Relaxed structures from a DFT study of AlN (P63mc); wurtzite structure, in shear on (10-10) along [0001]

They can include metastable forms, forms that only their symmetry keeps from distorting, and reference structures, such as a clean host or a free molecule. Many lattices were held, and may come from another functional.

The crystal (AlN), relaxed in r2SCAN with its shear strain held at 1.4% and its other strains free:
{"group": "Cm", "cell": {"a": 5.378, "b": 3.105, "c": 4.976, "beta": 90.8}, "sites": [["Al", "2a", 0.1662, 0.5, 0.0023], ["Al", "2a", 0.3329, 0, 0.5023], ["N", "2a", 0.1671, 0.5, 0.6207], ["N", "2a", 0.3337, 0, 0.1207]]}

The crystal (AlN), relaxed in r2SCAN with its shear strain held at 3.5% and its other strains free:
{"group": "Cm", "cell": {"a": 5.377, "b": 3.105, "c": 4.977, "beta": 92.01}, "sites": [["Al", "2a", 0.1656, 0.5, 0.0022], ["Al", "2a", 0.3322, 0, 0.5022], ["N", "2a", 0.1679, 0.5, 0.6208], ["N", "2a", 0.3342, 0, 0.1208]]}

The crystal (AlN), relaxed in r2SCAN with its shear strain held at 7% and its other strains free:
{"group": "Cm", "cell": {"a": 5.376, "b": 3.107, "c": 4.982, "beta": 94.02}, "sites": [["Al", "2a", 0.1645, 0.5, 0.0019], ["Al", "2a", 0.3311, 0, 0.502], ["N", "2a", 0.1696, 0.5, 0.6211], ["N", "2a", 0.3348, 0, 0.121]]}

The crystal (AlN), relaxed in r2SCAN with its shear strain held at 10.5% and its other strains free:
{"group": "Cm", "cell": {"a": 5.375, "b": 3.11, "c": 4.99, "beta": 96.03}, "sites": [["Al", "2a", 0.1633, 0.5, 0.0016], ["Al", "2a", 0.3301, 0, 0.5014], ["N", "2a", 0.1718, 0.5, 0.6216], ["N", "2a", 0.3348, 0, 0.1213]]}

The crystal (AlN), relaxed in r2SCAN with its shear strain held at 14% and its other strains free:
{"group": "Cm", "cell": {"a": 5.373, "b": 3.113, "c": 5.002, "beta": 98.06}, "sites": [["Al", "2a", 0.171, 0.5, 0.4993], ["Al", "2a", 0.338, 0, 0.9991], ["N", "2a", 0.1655, 0.5, 0.8781], ["N", "2a", 0.3255, 0, 0.3776]]}

The crystal (AlN), relaxed in r2SCAN with its shear strain held at 17.5% and its other strains free:
{"group": "Cm", "cell": {"a": 5.37, "b": 3.116, "c": 5.019, "beta": 100.09}, "sites": [["Al", "2a", 0.1605, 0.5, 0.0001], ["Al", "2a", 0.3281, 0, 0.4997], ["N", "2a", 0.1778, 0.5, 0.6236], ["N", "2a", 0.3336, 0, 0.1226]]}

The crystal (AlN), relaxed in r2SCAN with its shear strain held at 21% and its other strains free:
{"group": "Cm", "cell": {"a": 5.367, "b": 3.119, "c": 5.04, "beta": 102.15}, "sites": [["Al", "2a", 0.1587, 0.5, 0.9989], ["Al", "2a", 0.3273, 0, 0.4984], ["N", "2a", 0.1818, 0.5, 0.6251], ["N", "2a", 0.3323, 0, 0.1236]]}

The crystal (AlN), relaxed in r2SCAN with its shear strain held at 24.5% and its other strains free:
{"group": "Cm", "cell": {"a": 5.367, "b": 3.12, "c": 5.067, "beta": 104.21}, "sites": [["Al", "2a", 0.1563, 0.5, 0.9976], ["Al", "2a", 0.3267, 0, 0.4966], ["N", "2a", 0.1868, 0.5, 0.6272], ["N", "2a", 0.3303, 0, 0.1245]]}

The crystal (AlN), relaxed in r2SCAN with its shear strain held at 28% and its other strains free:
{"group": "Cm", "cell": {"a": 5.363, "b": 3.116, "c": 5.105, "beta": 106.31}, "sites": [["Al", "2a", 0.1522, 0.5, 0.9956], ["Al", "2a", 0.3268, 0, 0.4944], ["N", "2a", 0.1936, 0.5, 0.6302], ["N", "2a", 0.3274, 0, 0.1258]]}

The crystal (AlN), relaxed in r2SCAN with its shear strain held at 33.25% and its other strains free:
{"group": "Cm", "cell": {"a": 5.296, "b": 3.08, "c": 5.221, "beta": 109.73}, "sites": [["Al", "2a", 0.1285, 0.5, 0.9896], ["Al", "2a", 0.3355, 0, 0.4881], ["N", "2a", 0.2185, 0.5, 0.6404], ["N", "2a", 0.3175, 0, 0.1278]]}

The crystal (AlN), relaxed in r2SCAN with its shear strain held at 32.37% and its other strains free:
{"group": "Cm", "cell": {"a": 5.328, "b": 3.096, "c": 5.183, "beta": 109.07}, "sites": [["Al", "2a", 0.1392, 0.5, 0.9913], ["Al", "2a", 0.3302, 0, 0.4899], ["N", "2a", 0.209, 0.5, 0.6372], ["N", "2a", 0.3216, 0, 0.1276]]}

The crystal (AlN), relaxed in r2SCAN with its shear strain held at 31.5% and its other strains free:
{"group": "Cm", "cell": {"a": 5.337, "b": 3.101, "c": 5.166, "beta": 108.51}, "sites": [["Al", "2a", 0.1423, 0.5, 0.9923], ["Al", "2a", 0.3294, 0, 0.4909], ["N", "2a", 0.2055, 0.5, 0.6356], ["N", "2a", 0.3228, 0, 0.1273]]}

The crystal (AlN), relaxed in PBEsol with its shear strain held at 1.4% and its other strains free:
{"group": "Cm", "cell": {"a": 5.394, "b": 3.115, "c": 4.985, "beta": 90.8}, "sites": [["Al", "2a", 0.1662, 0.5, 0.0025], ["Al", "2a", 0.3328, 0, 0.5025], ["N", "2a", 0.1672, 0.5, 0.6205], ["N", "2a", 0.3338, 0, 0.1205]]}

The crystal (AlN), relaxed in PBEsol with its shear strain held at 3.5% and its other strains free:
{"group": "Cm", "cell": {"a": 5.393, "b": 3.115, "c": 4.986, "beta": 92.01}, "sites": [["Al", "2a", 0.1655, 0.5, 0.0024], ["Al", "2a", 0.3322, 0, 0.5024], ["N", "2a", 0.168, 0.5, 0.6206], ["N", "2a", 0.3343, 0, 0.1206]]}

The crystal (AlN), relaxed in PBEsol with its shear strain held at 7% and its other strains free:
{"group": "Cm", "cell": {"a": 5.391, "b": 3.117, "c": 4.992, "beta": 94.02}, "sites": [["Al", "2a", 0.1643, 0.5, 0.0021], ["Al", "2a", 0.331, 0, 0.5021], ["N", "2a", 0.1698, 0.5, 0.6209], ["N", "2a", 0.3349, 0, 0.1209]]}

The crystal (AlN), relaxed in PBEsol with its shear strain held at 10.5% and its other strains free:
{"group": "Cm", "cell": {"a": 5.388, "b": 3.119, "c": 5.001, "beta": 96.03}, "sites": [["Al", "2a", 0.1702, 0.5, 0.4985], ["Al", "2a", 0.3369, 0, 0.9983], ["N", "2a", 0.1649, 0.5, 0.8788], ["N", "2a", 0.328, 0, 0.3784]]}

The crystal (AlN), relaxed in PBEsol with its shear strain held at 14% and its other strains free:
{"group": "Cm", "cell": {"a": 5.383, "b": 3.122, "c": 5.014, "beta": 98.06}, "sites": [["Al", "2a", 0.1616, 0.5, 0.001], ["Al", "2a", 0.3287, 0, 0.5007], ["N", "2a", 0.175, 0.5, 0.6225], ["N", "2a", 0.3348, 0, 0.1219]]}

The crystal (AlN), relaxed in PBEsol with its shear strain held at 17.5% and its other strains free:
{"group": "Cm", "cell": {"a": 5.377, "b": 3.125, "c": 5.033, "beta": 100.11}, "sites": [["Al", "2a", 0.1598, 0.5, 0], ["Al", "2a", 0.3277, 0, 0.4995], ["N", "2a", 0.1786, 0.5, 0.6238], ["N", "2a", 0.3339, 0, 0.1226]]}

The crystal (AlN), relaxed in PBEsol with its shear strain held at 21% and its other strains free:
{"group": "Cm", "cell": {"a": 5.369, "b": 3.128, "c": 5.056, "beta": 102.18}, "sites": [["Al", "2a", 0.1577, 0.5, 0.9987], ["Al", "2a", 0.3268, 0, 0.4981], ["N", "2a", 0.1829, 0.5, 0.6255], ["N", "2a", 0.3326, 0, 0.1237]]}

The crystal (AlN), relaxed in PBEsol with its shear strain held at 24.5% and its other strains free:
{"group": "Cm", "cell": {"a": 5.361, "b": 3.127, "c": 5.089, "beta": 104.27}, "sites": [["Al", "2a", 0.1737, 0.5, 0.504], ["Al", "2a", 0.3456, 0, 0.003], ["N", "2a", 0.1694, 0.5, 0.8752], ["N", "2a", 0.3113, 0, 0.3718]]}

The crystal (AlN), relaxed in PBEsol with its shear strain held at 28% and its other strains free:
{"group": "Cm", "cell": {"a": 5.345, "b": 3.12, "c": 5.134, "beta": 106.42}, "sites": [["Al", "2a", 0.1733, 0.5, 0.5068], ["Al", "2a", 0.3514, 0, 0.0055], ["N", "2a", 0.1723, 0.5, 0.8739], ["N", "2a", 0.303, 0, 0.3678]]}

The crystal (AlN), relaxed in PBEsol with its shear strain held at 31.5% and its other strains free:
{"group": "Cm", "cell": {"a": 5.308, "b": 3.1, "c": 5.204, "beta": 108.67}, "sites": [["Al", "2a", 0.1365, 0.5, 0.9906], ["Al", "2a", 0.3299, 0, 0.4892], ["N", "2a", 0.2107, 0.5, 0.6385], ["N", "2a", 0.3229, 0, 0.1277]]}

The crystal (AlN), relaxed in PBEsol with its shear strain held at 29.33% and its other strains free:
{"group": "Cm", "cell": {"a": 5.333, "b": 3.115, "c": 5.157, "beta": 107.26}, "sites": [["Al", "2a", 0.1451, 0.5, 0.9932], ["Al", "2a", 0.3274, 0, 0.4918], ["N", "2a", 0.2013, 0.5, 0.6342], ["N", "2a", 0.3262, 0, 0.1267]]}

The crystal (AlN), relaxed in RPBE with its shear strain held at 1.4% and its other strains free:
{"group": "Cm", "cell": {"a": 5.448, "b": 3.146, "c": 5.045, "beta": 90.8}, "sites": [["Al", "2a", 0.1663, 0.5, 0.0022], ["Al", "2a", 0.3329, 0, 0.5022], ["N", "2a", 0.1671, 0.5, 0.6208], ["N", "2a", 0.3337, 0, 0.1208]]}

The crystal (AlN), relaxed in RPBE with its shear strain held at 3.5% and its other strains free:
{"group": "Cm", "cell": {"a": 5.448, "b": 3.146, "c": 5.047, "beta": 92.01}, "sites": [["Al", "2a", 0.1656, 0.5, 0.0021], ["Al", "2a", 0.3323, 0, 0.5021], ["N", "2a", 0.168, 0.5, 0.6209], ["N", "2a", 0.3342, 0, 0.1209]]}

The crystal (AlN), relaxed in RPBE with its shear strain held at 7% and its other strains free:
{"group": "Cm", "cell": {"a": 5.447, "b": 3.148, "c": 5.051, "beta": 94.02}, "sites": [["Al", "2a", 0.1645, 0.5, 0.0019], ["Al", "2a", 0.3312, 0, 0.5019], ["N", "2a", 0.1696, 0.5, 0.6211], ["N", "2a", 0.3347, 0, 0.1211]]}

The crystal (AlN), relaxed in RPBE with its shear strain held at 10.5% and its other strains free:
{"group": "Cm", "cell": {"a": 5.446, "b": 3.151, "c": 5.059, "beta": 96.03}, "sites": [["Al", "2a", 0.1634, 0.5, 0.0015], ["Al", "2a", 0.3301, 0, 0.5014], ["N", "2a", 0.1717, 0.5, 0.6216], ["N", "2a", 0.3348, 0, 0.1215]]}

The crystal (AlN), relaxed in RPBE with its shear strain held at 14% and its other strains free:
{"group": "Cm", "cell": {"a": 5.445, "b": 3.154, "c": 5.071, "beta": 98.05}, "sites": [["Al", "2a", 0.1622, 0.5, 0.0008], ["Al", "2a", 0.329, 0, 0.5008], ["N", "2a", 0.1743, 0.5, 0.6224], ["N", "2a", 0.3344, 0, 0.1221]]}

The crystal (AlN), relaxed in RPBE with its shear strain held at 17.5% and its other strains free:
{"group": "Cm", "cell": {"a": 5.443, "b": 3.157, "c": 5.088, "beta": 100.09}, "sites": [["Al", "2a", 0.1607, 0.5, 0], ["Al", "2a", 0.3281, 0, 0.4997], ["N", "2a", 0.1778, 0.5, 0.6236], ["N", "2a", 0.3334, 0, 0.1227]]}

The crystal (AlN), relaxed in RPBE with its shear strain held at 21% and its other strains free:
{"group": "Cm", "cell": {"a": 5.441, "b": 3.159, "c": 5.11, "beta": 102.14}, "sites": [["Al", "2a", 0.1588, 0.5, 0.9989], ["Al", "2a", 0.3274, 0, 0.4983], ["N", "2a", 0.1819, 0.5, 0.6252], ["N", "2a", 0.3319, 0, 0.1236]]}

The crystal (AlN), relaxed in RPBE with its shear strain held at 24.5% and its other strains free:
{"group": "Cm", "cell": {"a": 5.439, "b": 3.161, "c": 5.137, "beta": 104.21}, "sites": [["Al", "2a", 0.1566, 0.5, 0.9975], ["Al", "2a", 0.3267, 0, 0.4966], ["N", "2a", 0.1869, 0.5, 0.6273], ["N", "2a", 0.3298, 0, 0.1246]]}

The crystal (AlN), relaxed in RPBE with its shear strain held at 28% and its other strains free:
{"group": "Cm", "cell": {"a": 5.44, "b": 3.159, "c": 5.173, "beta": 106.29}, "sites": [["Al", "2a", 0.1533, 0.5, 0.9956], ["Al", "2a", 0.3265, 0, 0.4945], ["N", "2a", 0.1931, 0.5, 0.6299], ["N", "2a", 0.327, 0, 0.1259]]}

The crystal (AlN), relaxed in RPBE with its shear strain held at 33.25% and its other strains free:
{"group": "Cm", "cell": {"a": 5.395, "b": 3.127, "c": 5.277, "beta": 109.62}, "sites": [["Al", "2a", 0.1672, 0.5, 0.5112], ["Al", "2a", 0.3662, 0, 0.0093], ["N", "2a", 0.181, 0.5, 0.8723], ["N", "2a", 0.2855, 0, 0.3612]]}

The crystal (AlN), relaxed in RPBE with its shear strain held at 30.57% and its other strains free:
{"group": "Cm", "cell": {"a": 5.426, "b": 3.148, "c": 5.216, "beta": 107.88}, "sites": [["Al", "2a", 0.1467, 0.5, 0.9934], ["Al", "2a", 0.3281, 0, 0.4921], ["N", "2a", 0.2014, 0.5, 0.6336], ["N", "2a", 0.3239, 0, 0.1269]]}

The crystal (AlN), relaxed in RPBE with its shear strain held at 31.5% and its other strains free:
{"group": "Cm", "cell": {"a": 5.422, "b": 3.145, "c": 5.23, "beta": 108.45}, "sites": [["Al", "2a", 0.1444, 0.5, 0.9928], ["Al", "2a", 0.3287, 0, 0.4913], ["N", "2a", 0.2042, 0.5, 0.6347], ["N", "2a", 0.3228, 0, 0.1273]]}
